Relaxed structures: P63/mmc WB2(0001) on P63/mcm Sc5Ge3(0001)

7 cells of WB2(0001) on 1 of Sc5Ge3(0001), with [5-4-10] along [11-20]; the film is strained by −0.3% and −0.3% in the plane and +0.3% along its normal. The learned potential PET-MAD placed the film on the substrate, for up to three pairs of terminations. DFT then relaxed up to 6 Å on each side of the interface, with the rest of the substrate held and the rest of the film rigid, and the same atoms of each slab alone.

The interface (56 B, 12 Ge, 20 Sc and 28 W atoms), relaxed in r2SCAN+rVV10:
116
Lattice="7.9262 0 0 -3.9631 6.8643 0 0 0 38.4" pbc="T T F"
Sc 3.968 2.29 6.863
Sc -0.002 4.581 6.862
Ge 4.763 0.001 8.141
Ge 1.585 2.742 8.137
Ge -2.378 4.123 8.143
Sc 1.927 0.001 8.495
Sc -0.96 1.669 8.499
Sc 3 5.195 8.5
Sc 3.963 2.288 9.754
Sc 0.001 4.576 9.752
Ge 3.107 0 11.225
Ge -1.552 2.69 11.224
Ge 2.412 4.175 11.226
Sc 6.011 0.001 11.294
Sc 0.961 1.663 11.291
Sc -3.002 5.205 11.292
Sc 3.966 2.279 12.682
Sc -0.006 4.571 12.737
Sc 6.95 1.68 14.123
Sc 2.988 5.171 14.116
Sc -2.023 6.86 14.126
Ge 1.539 2.696 14.166
Ge -2.391 4.172 14.169
Ge 0.849 6.843 14.166
Sc 3.966 2.285 15.578
Sc -0.003 4.581 15.926
Sc 0.935 1.658 16.842
Sc -3.002 5.224 16.84
Sc 2.078 6.844 16.842
Ge 3.166 0.146 17.168
Ge 6.206 2.673 17.151
Ge 2.503 4.032 17.168
W 3.96 2.287 19.046
W 1.634 0.29 19.301
W 6.853 1.28 19.294
W 1.096 3.314 19.294
W -1.631 4.251 19.292
W 3.385 5.283 19.303
W 0.537 6.156 19.288
B 3.399 0.657 20.741
B 5.656 2.612 20.741
B 2.836 3.587 20.747
B 0.576 1.636 20.817
B 0.002 4.574 20.828
B -2.828 5.54 20.816
B 2.259 6.541 20.816
B 3.963 2.283 21.332
B 1.703 0.331 21.438
B 6.78 1.305 21.434
B 1.142 3.255 21.431
B -1.713 4.239 21.429
B 3.4 5.214 21.438
B 0.565 6.225 21.43
W 3.41 0.668 23.008
W 5.649 2.612 23.003
W 2.844 3.578 23.009
W 0.003 4.574 23.044
W 0.567 1.634 23.052
W -2.829 5.556 23.051
W 2.261 6.538 23.052
B 0.004 0.001 24.631
B 1.703 0.327 24.63
B 5.099 0.981 24.631
B 6.798 1.308 24.63
B 2.269 1.962 24.631
B 3.967 2.289 24.63
B -0.562 2.942 24.631
B 1.137 3.269 24.63
B 4.533 3.923 24.631
B -1.694 4.25 24.63
B 1.702 4.904 24.631
B 3.401 5.23 24.63
B -1.128 5.884 24.631
B 0.57 6.211 24.63
W 3.401 0.654 26.233
W 0.57 1.635 26.233
W 5.665 2.615 26.233
W 2.835 3.596 26.233
W 0.004 4.576 26.233
W -2.827 5.557 26.233
W 2.269 6.538 26.233
B 1.701 0.329 27.794
B 6.796 1.31 27.794
B 3.966 2.291 27.794
B 1.135 3.271 27.794
B -1.696 4.252 27.794
B 3.399 5.232 27.794
B 0.568 6.213 27.794
B 3.4 0.654 28.443
B 0.57 1.635 28.443
B 5.665 2.616 28.443
B 2.834 3.596 28.443
B 0.004 4.577 28.443
B -2.827 5.558 28.443
B 2.268 6.538 28.443
W 1.705 0.328 30.033
W 6.8 1.309 30.033
W 3.969 2.289 30.033
W 1.138 3.27 30.033
W -1.692 4.251 30.033
W 3.403 5.231 30.033
W 0.572 6.212 30.033
B 0.005 0.002 31.606
B 3.401 0.654 31.617
B 5.1 0.982 31.606
B 0.57 1.635 31.617
B 2.269 1.963 31.606
B 5.665 2.616 31.617
B -0.562 2.943 31.606
B 2.834 3.596 31.617
B 4.534 3.924 31.606
B 0.004 4.577 31.617
B 1.703 4.904 31.606
B -2.827 5.558 31.617
B -1.128 5.885 31.606
B 2.268 6.538 31.617

The strained slab of P63/mmc WB2(0001) alone (56 B and 28 W atoms), relaxed in r2SCAN+rVV10:
84
Lattice="7.9262 0 0 -3.9631 6.8643 0 0 0 25.6" pbc="T T F"
W 1.697 0.322 6.624
W 6.792 1.302 6.624
W 3.962 2.283 6.624
W 1.131 3.264 6.624
W -1.7 4.244 6.624
W 3.395 5.225 6.624
W 0.565 6.205 6.624
B 3.396 0.646 8.117
B 0.565 1.627 8.117
B 5.661 2.607 8.116
B 2.83 3.588 8.117
B -0.001 4.569 8.117
B -2.832 5.549 8.117
B 2.264 6.53 8.117
B 1.694 0.318 8.745
B 6.789 1.298 8.745
B 3.959 2.279 8.745
B 1.128 3.259 8.745
B -1.703 4.24 8.745
B 3.393 5.221 8.745
B 0.562 6.201 8.745
W 3.391 0.651 10.365
W 0.56 1.631 10.365
W 5.655 2.612 10.365
W 2.825 3.593 10.365
W -0.006 4.573 10.365
W -2.837 5.554 10.365
W 2.258 6.534 10.365
B 1.697 0.324 11.962
B 5.094 0.978 11.963
B 6.792 1.305 11.962
B 2.263 1.959 11.963
B 3.962 2.286 11.962
B -0.568 2.939 11.963
B 1.131 3.266 11.962
B 4.528 3.92 11.963
B -1.7 4.247 11.962
B 1.697 4.901 11.963
B 3.396 5.227 11.962
B -1.134 5.881 11.963
B 0.565 6.208 11.962
B 3.962 6.862 11.963
W 3.395 0.651 13.565
W 0.564 1.632 13.565
W 5.66 2.612 13.565
W 2.829 3.593 13.565
W -0.002 4.573 13.565
W -2.832 5.554 13.565
W 2.263 6.535 13.565
B 1.695 0.326 15.125
B 6.791 1.307 15.125
B 3.96 2.288 15.125
B 1.129 3.268 15.125
B -1.702 4.249 15.125
B 3.394 5.229 15.125
B 0.563 6.21 15.125
B 3.395 0.651 15.775
B 0.564 1.632 15.775
B 5.66 2.613 15.775
B 2.829 3.593 15.775
B -0.002 4.574 15.775
B -2.833 5.554 15.775
B 2.263 6.535 15.775
W 1.699 0.325 17.365
W 6.794 1.306 17.365
W 3.964 2.287 17.365
W 1.133 3.267 17.365
W -1.698 4.248 17.365
W 3.397 5.228 17.365
W 0.567 6.209 17.365
B 3.395 0.651 18.949
B 5.094 0.979 18.938
B 0.564 1.632 18.949
B 2.264 1.96 18.938
B 5.66 2.613 18.949
B -0.567 2.94 18.938
B 2.829 3.593 18.949
B 4.528 3.921 18.938
B -0.002 4.574 18.949
B 1.697 4.902 18.938
B -2.833 5.554 18.949
B -1.133 5.882 18.938
B 2.263 6.535 18.949
B 3.962 6.863 18.938

The interface (56 B, 12 Ge, 20 Sc and 28 W atoms), relaxed in r2SCAN+rVV10:
116
Lattice="7.9262 0 0 -3.9631 6.8643 0 0 0 38.4" pbc="T T F"
Sc 2.086 0 7.069
Ge 4.931 0.001 7.083
Sc -1.043 1.807 7.072
Ge 1.497 2.592 7.073
Ge -2.465 4.269 7.076
Sc 2.921 5.061 7.08
Sc 3.961 2.291 8.262
Sc -0.001 4.574 8.261
Ge 3.101 0.001 9.859
Sc 5.989 0.002 9.882
Sc 0.972 1.681 9.878
Ge -1.549 2.685 9.862
Ge 2.415 4.181 9.866
Sc -2.992 5.186 9.881
Sc 3.963 2.288 11.306
Sc 0 4.576 11.306
Ge 1.551 2.693 12.741
Ge 5.528 4.147 12.744
Ge 0.839 6.859 12.734
Sc 6.927 1.709 12.841
Sc 2.97 5.134 12.783
Sc -1.968 6.853 12.818
Sc 3.951 2.283 14.373
Sc -0.011 4.584 14.382
Ge 2.61 4.602 15.523
Ge -1.17 6.832 15.644
Ge 6.401 2.478 15.709
Sc 5.136 4.799 16.609
Sc 5.39 0.07 17.11
Sc 0.352 1.022 17.166
Sc 3.157 2.157 17.314
Sc 0.638 4.016 17.322
B 1.39 2.38 18.916
B 3.671 0.43 19.02
B 1.971 0.741 19.019
B 6.496 1.388 18.992
B 4.815 1.734 18.999
B -0.316 2.7 19.045
B 4.25 3.39 19.012
B 2.529 3.705 19.041
B 1.949 5.333 19.029
B 0.245 5.666 19.006
B -3.122 6.272 18.964
B 3.1 6.61 18.957
B -0.899 4.352 19.06
B -2.565 4.671 19.06
W 5.362 0.098 20.646
W 0.262 1.075 20.632
W 3.088 2.058 20.645
W 5.925 3.043 20.655
W 0.829 4.01 20.65
W 3.671 4.996 20.651
W -1.455 5.98 20.655
B 1.963 0.753 22.205
B 4.784 1.728 22.209
B -0.303 2.703 22.206
B 2.522 3.691 22.206
B -2.569 4.67 22.208
B 0.264 5.648 22.207
B 3.095 6.636 22.206
B 5.357 0.088 22.835
B 0.262 1.069 22.832
B 3.094 2.052 22.836
B 5.921 3.031 22.841
B 0.828 4.013 22.838
B 3.66 4.995 22.836
B -1.438 5.975 22.839
W 1.964 0.754 24.434
W 4.795 1.735 24.434
W -0.301 2.715 24.434
W 2.53 3.696 24.434
W -2.565 4.676 24.434
W 0.265 5.657 24.434
W 3.096 6.638 24.434
B 5.361 0.1 26.036
B 3.663 0.427 26.036
B 0.265 1.081 26.036
B 6.493 1.408 26.036
B 3.096 2.061 26.036
B 1.398 2.389 26.036
B 5.927 3.042 26.036
B 4.229 3.369 26.036
B 0.831 4.023 26.036
B -0.867 4.35 26.036
B 3.662 5.003 26.036
B 1.964 5.33 26.036
B -1.433 5.984 26.036
B -3.131 6.311 26.036
W 1.964 0.753 27.618
W 4.794 1.734 27.618
W -0.301 2.715 27.618
W 2.53 3.695 27.618
W -2.566 4.676 27.618
W 0.265 5.657 27.618
W 3.096 6.637 27.618
B 5.361 0.1 29.211
B 0.265 1.081 29.211
B 3.096 2.062 29.211
B 5.927 3.042 29.211
B 0.832 4.023 29.211
B 3.662 5.003 29.211
B -1.433 5.984 29.211
B 1.966 0.754 29.856
B 4.796 1.735 29.856
B -0.299 2.715 29.856
B 2.532 3.696 29.856
B -2.563 4.676 29.856
B 0.267 5.657 29.856
B 3.098 6.638 29.856
W 5.361 0.1 31.349
W 0.266 1.08 31.349
W 3.097 2.061 31.349
W 5.927 3.041 31.349
W 0.832 4.022 31.349
W 3.663 5.003 31.349
W -1.433 5.983 31.349

The strained slab of P63/mmc WB2(0001) alone (56 B and 28 W atoms), relaxed in r2SCAN+rVV10:
84
Lattice="7.9262 0 0 -3.9631 6.8643 0 0 0 25.6" pbc="T T F"
B 3.642 0.413 6.628
B 1.944 0.739 6.636
B 6.473 1.393 6.628
B 4.775 1.719 6.636
B 1.378 2.374 6.628
B -0.32 2.7 6.636
B 4.208 3.354 6.628
B 2.511 3.681 6.636
B -0.887 4.335 6.628
B -2.585 4.661 6.636
B 1.944 5.316 6.628
B 0.246 5.642 6.636
B -3.152 6.296 6.628
B 3.077 6.622 6.636
W 5.341 0.086 8.241
W 0.245 1.067 8.241
W 3.076 2.047 8.241
W 5.907 3.028 8.241
W 0.811 4.008 8.241
W 3.642 4.989 8.241
W -1.453 5.97 8.241
B 1.941 0.737 9.822
B 4.772 1.717 9.822
B -0.323 2.698 9.822
B 2.508 3.679 9.822
B -2.588 4.659 9.822
B 0.243 5.64 9.822
B 3.074 6.62 9.822
B 5.338 0.087 10.434
B 0.243 1.067 10.434
B 3.073 2.048 10.434
B 5.904 3.029 10.434
B 0.809 4.009 10.434
B 3.64 4.99 10.434
B -1.456 5.971 10.434
W 1.946 0.742 12.035
W 4.776 1.722 12.035
W -0.319 2.703 12.035
W 2.512 3.684 12.035
W -2.584 4.664 12.035
W 0.247 5.645 12.035
W 3.078 6.626 12.035
B 5.343 0.088 13.638
B 3.644 0.415 13.637
B 0.247 1.069 13.638
B 6.475 1.396 13.637
B 3.078 2.049 13.638
B 1.38 2.376 13.637
B 5.909 3.03 13.638
B 4.21 3.357 13.637
B 0.813 4.01 13.638
B -0.885 4.338 13.637
B 3.644 4.991 13.638
B 1.946 5.318 13.637
B -1.451 5.972 13.638
B -3.15 6.299 13.637
W 1.945 0.741 15.22
W 4.776 1.722 15.22
W -0.319 2.703 15.22
W 2.511 3.683 15.22
W -2.584 4.664 15.22
W 0.247 5.644 15.22
W 3.078 6.625 15.22
B 5.343 0.088 16.812
B 0.247 1.069 16.812
B 3.078 2.049 16.812
B 5.909 3.03 16.812
B 0.813 4.011 16.812
B 3.644 4.991 16.812
B -1.451 5.972 16.812
B 1.947 0.742 17.457
B 4.778 1.722 17.457
B -0.317 2.703 17.457
B 2.514 3.684 17.457
B -2.582 4.664 17.457
B 0.249 5.645 17.457
B 3.08 6.625 17.457
W 5.343 0.087 18.95
W 0.247 1.068 18.95
W 3.078 2.049 18.95
W 5.909 3.029 18.95
W 0.814 4.01 18.95
W 3.644 4.99 18.95
W -1.451 5.971 18.95

The interface (56 B, 12 Ge, 20 Sc and 28 W atoms), relaxed in r2SCAN+rVV10:
116
Lattice="7.9262 0 0 -3.9631 6.8643 0 0 0 38.4" pbc="T T F"
Sc 0 4.581 6.684
Ge 1.468 2.722 8.001
Ge -2.334 4.229 8.009
Ge 0.873 6.77 8.005
Sc 1.969 0.044 8.232
Sc 6.903 1.685 8.238
Sc 3.017 5.133 8.236
Sc 3.96 2.288 9.327
Sc 0.002 4.576 9.562
Ge 3.101 0.028 10.958
Sc 0.961 1.673 10.996
Ge 6.354 2.673 10.958
Ge 2.438 4.165 10.959
Sc -2.995 5.2 10.996
Sc 2.037 6.86 10.997
Sc 3.963 2.288 12.412
Sc 0 4.576 12.412
Sc 1.925 0.01 13.876
Sc 6.964 1.659 13.868
Ge 1.531 2.692 13.893
Ge -2.384 4.195 13.879
Sc 3.008 5.192 13.873
Ge 0.862 6.847 13.904
Sc 3.979 2.318 15.197
Sc -0.005 4.574 15.415
Sc 6.013 0.042 16.845
Sc 1 1.642 16.856
Sc 4.879 5.179 16.851
Ge -1.379 2.908 17.139
Ge 2.162 4.208 17.111
Ge -0.752 6.6 17.135
Sc 3.966 2.271 17.588
W 0.002 4.564 19.279
W -0.656 1.609 19.389
W 2.908 5.485 19.389
W -2.251 6.64 19.38
W 4.493 0.534 19.479
W 2.191 2.713 19.478
W 5.211 3.606 19.477
B 0.532 2.929 20.919
B -1.679 4.935 20.911
B 1.168 5.845 20.918
B -3.958 6.859 20.922
B 2.821 1.005 20.952
B 5.65 1.924 20.958
B 3.438 3.915 20.958
B 0.004 4.575 21.521
B 4.528 0.65 21.605
B -0.569 1.614 21.564
B 2.272 2.622 21.607
B 5.103 3.589 21.606
B 2.856 5.554 21.563
B -2.27 6.554 21.557
W 2.827 0.972 23.194
W 5.673 1.95 23.197
W 0.561 2.938 23.165
W 3.404 3.921 23.195
W -1.683 4.899 23.164
W 1.142 5.864 23.162
W -3.956 6.859 23.186
B 6.233 0.317 24.78
B 4.534 0.644 24.78
B 1.137 1.297 24.78
B -0.561 1.624 24.78
B 3.968 2.278 24.78
B 2.27 2.605 24.78
B -1.127 3.259 24.78
B 5.101 3.586 24.78
B 1.704 4.239 24.78
B 0.005 4.566 24.78
B 4.534 5.22 24.78
B 2.836 5.547 24.78
B -0.561 6.2 24.78
B -2.259 6.527 24.78
W 2.836 0.971 26.382
W 5.666 1.951 26.382
W 0.571 2.932 26.382
W 3.402 3.912 26.382
W -1.694 4.893 26.382
W 1.137 5.874 26.382
W 3.968 6.854 26.382
B 4.535 0.641 27.943
B -0.56 1.622 27.943
B 2.27 2.602 27.943
B 5.101 3.583 27.943
B 0.006 4.564 27.943
B 2.837 5.544 27.943
B -2.259 6.525 27.943
B 2.836 0.97 28.592
B 5.667 1.951 28.592
B 0.571 2.931 28.592
B 3.402 3.912 28.592
B -1.693 4.892 28.592
B 1.137 5.873 28.592
B 3.968 6.854 28.592
W 4.536 0.645 30.182
W -0.559 1.626 30.182
W 2.271 2.606 30.182
W 5.102 3.587 30.182
W 0.007 4.567 30.182
W 2.838 5.548 30.182
W -2.258 6.529 30.182
B 6.234 0.317 31.755
B 2.836 0.97 31.767
B 1.138 1.297 31.755
B 5.667 1.951 31.767
B 3.969 2.278 31.755
B 0.571 2.931 31.767
B -1.126 3.259 31.755
B 3.402 3.912 31.767
B 1.705 4.239 31.755
B -1.693 4.892 31.767
B 4.535 5.22 31.755
B 1.137 5.873 31.767
B -0.56 6.2 31.755
B 3.968 6.854 31.767
